Relaxed structures: R-3c InF3(10-14) on F-43m InAs(110)

2 cells of InF3(10-14) on 3 of InAs(110), with [20-2-1] along [1-1-2]; the film is strained by +3.7% and −2.8% in the plane and −1.2% along its normal. The learned potential PET-MAD placed the film on the substrate, for up to three pairs of terminations. DFT then relaxed up to 6 Å on each side of the interface, with the rest of the substrate held and the rest of the film rigid, and the same atoms of each slab alone.

The interface (33 As, 84 F and 61 In atoms), relaxed in r2SCAN+rVV10:
178
Lattice="4.3047 6.0877 0 -8.6093 6.0877 0 0 0 57.6" pbc="T T F"
As -2.147 1.722 7.283
As -6.452 7.81 7.283
As -2.147 7.81 7.283
In 0.003 0.433 8.015
In -4.302 6.521 8.015
In 0.003 6.521 8.015
In -2.143 3.034 9.594
In -6.447 9.122 9.594
In -2.143 9.122 9.594
As -4.296 4.554 9.717
As 0.009 4.554 9.717
As -4.296 10.642 9.717
As -2.148 1.553 11.81
As -6.453 7.641 11.81
As -2.148 7.641 11.81
In 0.003 0.021 11.869
In -4.301 6.109 11.869
In 0.003 6.109 11.869
In -2.152 3.044 13.986
In 2.152 3.044 13.986
As -4.305 4.566 13.986
As 0 4.566 13.986
In -2.152 9.132 13.986
As -4.305 10.653 13.986
In 0 0 16.138
As -2.152 1.522 16.138
In -4.305 6.088 16.138
In 0 6.088 16.138
As -6.457 7.61 16.138
As -2.152 7.61 16.138
In -2.152 3.044 18.291
In 2.152 3.044 18.291
As -4.305 4.566 18.291
As 0 4.566 18.291
In -2.152 9.132 18.291
As -4.305 10.653 18.291
In 0 0 20.443
As -2.152 1.522 20.443
In -4.305 6.088 20.443
In 0 6.088 20.443
As -6.457 7.61 20.443
As -2.152 7.61 20.443
In -2.152 3.044 22.595
In 2.152 3.044 22.595
As -4.305 4.566 22.595
As 0 4.566 22.595
In -2.152 9.132 22.595
As -4.305 10.653 22.595
In 0.002 0.017 24.697
In -0.004 6.074 24.747
In -4.314 6.161 24.691
As 2.145 7.598 24.706
As -6.478 7.654 24.805
As -2.134 7.656 24.82
As -4.267 4.607 26.802
As -4.339 10.644 26.806
In -2.193 2.984 26.874
As -0.029 4.516 26.884
In 2.146 3.051 27.031
In -2.136 9.246 26.979
In -0.22 0.226 28.73
In 0.037 6.363 28.712
In -4.211 6.212 28.849
As -6.486 7.48 29.144
As -2.23 1.818 29.163
As -2.142 7.778 29.22
F -4.635 10.646 30.036
F -4.213 4.635 30.352
F -0.284 5.701 30.786
F -0.366 0.905 31.16
In -1.187 7.369 31.733
In -7.034 7.723 31.724
F 2.066 3.689 31.838
F 0.647 8.375 31.924
In -4.911 11.098 32.016
In -3.231 4.247 32.103
F -2.912 6.263 32.117
F -7.203 5.558 32.173
F -1.337 3.931 32.779
F -1.996 8.983 32.822
F 2.313 6.212 32.927
F -5.339 7.331 32.891
F 0.468 1.883 33.526
F -0.478 6.628 33.594
F -4.556 9.925 33.68
F -4.342 4.661 33.765
F -2.53 2.302 34.635
In -0.679 3.216 34.65
F 1.035 4.334 34.69
In -5.056 6.397 34.712
In 1.292 6.369 34.678
In -2.836 9.403 34.696
F -3.246 7.377 34.787
F -6.814 5.348 34.862
F -1.687 4.791 35.638
F -1.043 8.978 35.634
F 3.13 6.022 35.675
F -6.008 7.979 35.651
F -0.152 2.482 36.504
F -4.456 5.526 36.504
F 0.427 6.618 36.504
F -3.878 9.662 36.504
F -3.029 3.15 37.471
F 2.019 4.154 37.483
In -2.653 5.173 37.476
F -7.334 6.193 37.471
F -2.286 7.198 37.483
In -6.957 8.216 37.476
In -0.502 8.213 37.477
In -4.807 11.257 37.477
F 2.867 6.766 38.444
F -1.438 9.81 38.444
F -0.85 4.817 38.451
F -5.154 7.861 38.451
F 0.689 2.424 39.305
F -3.615 5.468 39.305
F 0.111 7.42 39.304
F -4.194 10.463 39.304
F -2.023 3.004 40.284
In -0.24 4.019 40.278
F 1.538 5.043 40.272
F -6.327 6.047 40.284
In -4.544 7.063 40.278
In 1.915 7.066 40.277
F -2.767 8.087 40.272
In -2.39 10.11 40.277
F -1.175 5.615 41.245
F -5.48 8.659 41.245
F -0.587 0.623 41.252
F -4.892 3.667 41.252
F 0.374 3.225 42.105
F -3.931 6.269 42.105
F 0.952 7.361 42.105
F -3.353 10.405 42.105
F -2.504 3.893 43.073
F 2.545 4.897 43.085
In -2.127 5.916 43.078
F -6.808 6.937 43.073
F -1.76 7.941 43.085
In -6.432 8.96 43.078
In 0.023 8.957 43.079
In -4.282 12 43.079
F -0.912 1.421 44.046
F -5.217 4.465 44.046
F -0.324 5.561 44.053
F -4.629 8.604 44.053
F 1.226 3.181 44.915
F -3.079 6.225 44.915
F 0.563 8.174 44.936
F -3.741 11.218 44.936
F -1.521 3.703 45.725
F -5.826 6.747 45.725
In -1.916 1.691 45.826
In -6.221 4.735 45.826
In 0.253 4.741 45.897
F 2.049 5.76 45.853
In -4.052 7.785 45.897
F -2.256 8.804 45.853
F -0.121 1.386 46.841
F -4.426 4.43 46.841
F -0.639 6.265 46.986
F -4.944 9.309 46.986
F 0.994 3.984 47.714
F -3.311 7.028 47.714
F 1.488 7.94 47.717
F -2.817 10.984 47.717
F -1.782 4.227 48.273
F -6.086 7.271 48.273
In -3.719 3.526 48.538
In -8.024 6.569 48.538
In -1.742 6.3 48.805
In -6.047 9.343 48.805
F 3.269 5.41 48.914
F -1.035 8.453 48.914
F 0.723 2.14 49.711
F -3.582 5.184 49.711
F -0.565 6.077 50.325
F -4.87 9.121 50.325

The strained slab of R-3c InF3(10-14) alone (84 F and 28 In atoms), relaxed in r2SCAN+rVV10:
112
Lattice="4.3047 6.0877 0 -8.6093 6.0877 0 0 0 33.6" pbc="T T F"
F -4.534 9.902 6.747
F -4.069 5.001 6.766
F -0.389 0.799 7.505
F -1.099 5.872 7.506
F -3.692 2.663 8.25
F 1.762 3.365 8.249
In -2.972 4.807 8.343
In -5.071 10.85 8.34
In -7.4 7.531 8.587
In -1.017 7.592 8.59
F -7.421 5.474 8.826
F -2.95 6.886 8.831
F -1.405 3.989 9.408
F 2.246 5.965 9.409
F -5.567 7.289 9.477
F -1.856 9.239 9.48
F -4.054 4.868 10.166
F -4.648 9.845 10.161
F 0.107 1.741 10.297
F -0.372 6.65 10.299
F -2.584 2.225 11.276
In -0.835 3.297 11.295
F 0.983 4.269 11.269
In 1.408 6.276 11.297
In -4.973 6.381 11.257
In -2.916 9.49 11.258
F -6.777 5.399 11.418
F -3.237 7.462 11.414
F -1.73 4.906 12.223
F 3.224 5.964 12.223
F -5.984 7.937 12.25
F -1.112 9.056 12.252
F -0.156 2.499 13.093
F -4.461 5.543 13.093
F 0.422 6.635 13.093
F -3.882 9.679 13.093
F -3.034 3.167 14.061
F 2.015 4.171 14.073
In -2.657 5.19 14.065
F -7.338 6.211 14.061
F -2.29 7.215 14.073
In -6.962 8.234 14.065
In -0.506 8.231 14.067
In -4.811 11.274 14.067
F -0.854 4.835 15.04
F 2.863 6.783 15.033
F -5.159 7.879 15.04
F -1.442 9.827 15.033
F 0.685 2.441 15.894
F -3.619 5.485 15.894
F 0.107 7.437 15.894
F -4.198 10.481 15.894
F -2.027 3.021 16.873
In -0.244 4.036 16.867
F 1.534 5.06 16.861
F -6.332 6.065 16.873
In -4.548 7.08 16.867
In 1.911 7.083 16.866
F -2.771 8.104 16.861
In -2.394 10.127 16.866
F -0.591 0.64 17.841
F -4.896 3.684 17.841
F -1.179 5.633 17.834
F -5.484 8.677 17.834
F 0.369 3.243 18.695
F -3.935 6.287 18.695
F 0.948 7.378 18.695
F -3.357 10.422 18.695
F -2.508 3.91 19.662
F 2.54 4.914 19.674
In -2.131 5.933 19.667
F -6.813 6.954 19.662
F -1.764 7.958 19.674
In -6.436 8.977 19.667
In 0.019 8.974 19.668
In -4.286 12.018 19.668
F -0.916 1.438 20.635
F -5.221 4.482 20.635
F -0.329 5.578 20.642
F -4.633 8.622 20.642
F 1.222 3.198 21.504
F -3.083 6.242 21.504
F 0.559 8.191 21.525
F -3.745 11.235 21.525
F -1.526 3.72 22.314
F -5.83 6.764 22.314
In -1.921 1.708 22.416
In -6.225 4.752 22.416
F 2.045 5.777 22.442
F -2.26 8.821 22.442
In 0.249 4.758 22.487
In -4.056 7.802 22.487
F -0.125 1.403 23.43
F -4.43 4.447 23.43
F -0.643 6.282 23.575
F -4.948 9.326 23.575
F 0.99 4.001 24.303
F -3.315 7.045 24.303
F 1.484 7.958 24.307
F -2.821 11.001 24.307
F -1.786 4.244 24.862
F -6.091 7.288 24.862
In -3.723 3.543 25.127
In -8.028 6.587 25.127
In -1.746 6.317 25.394
In -6.051 9.361 25.394
F 3.265 5.427 25.503
F -1.039 8.471 25.503
F 0.719 2.157 26.3
F -3.586 5.201 26.3
F -0.569 6.094 26.914
F -4.874 9.138 26.914
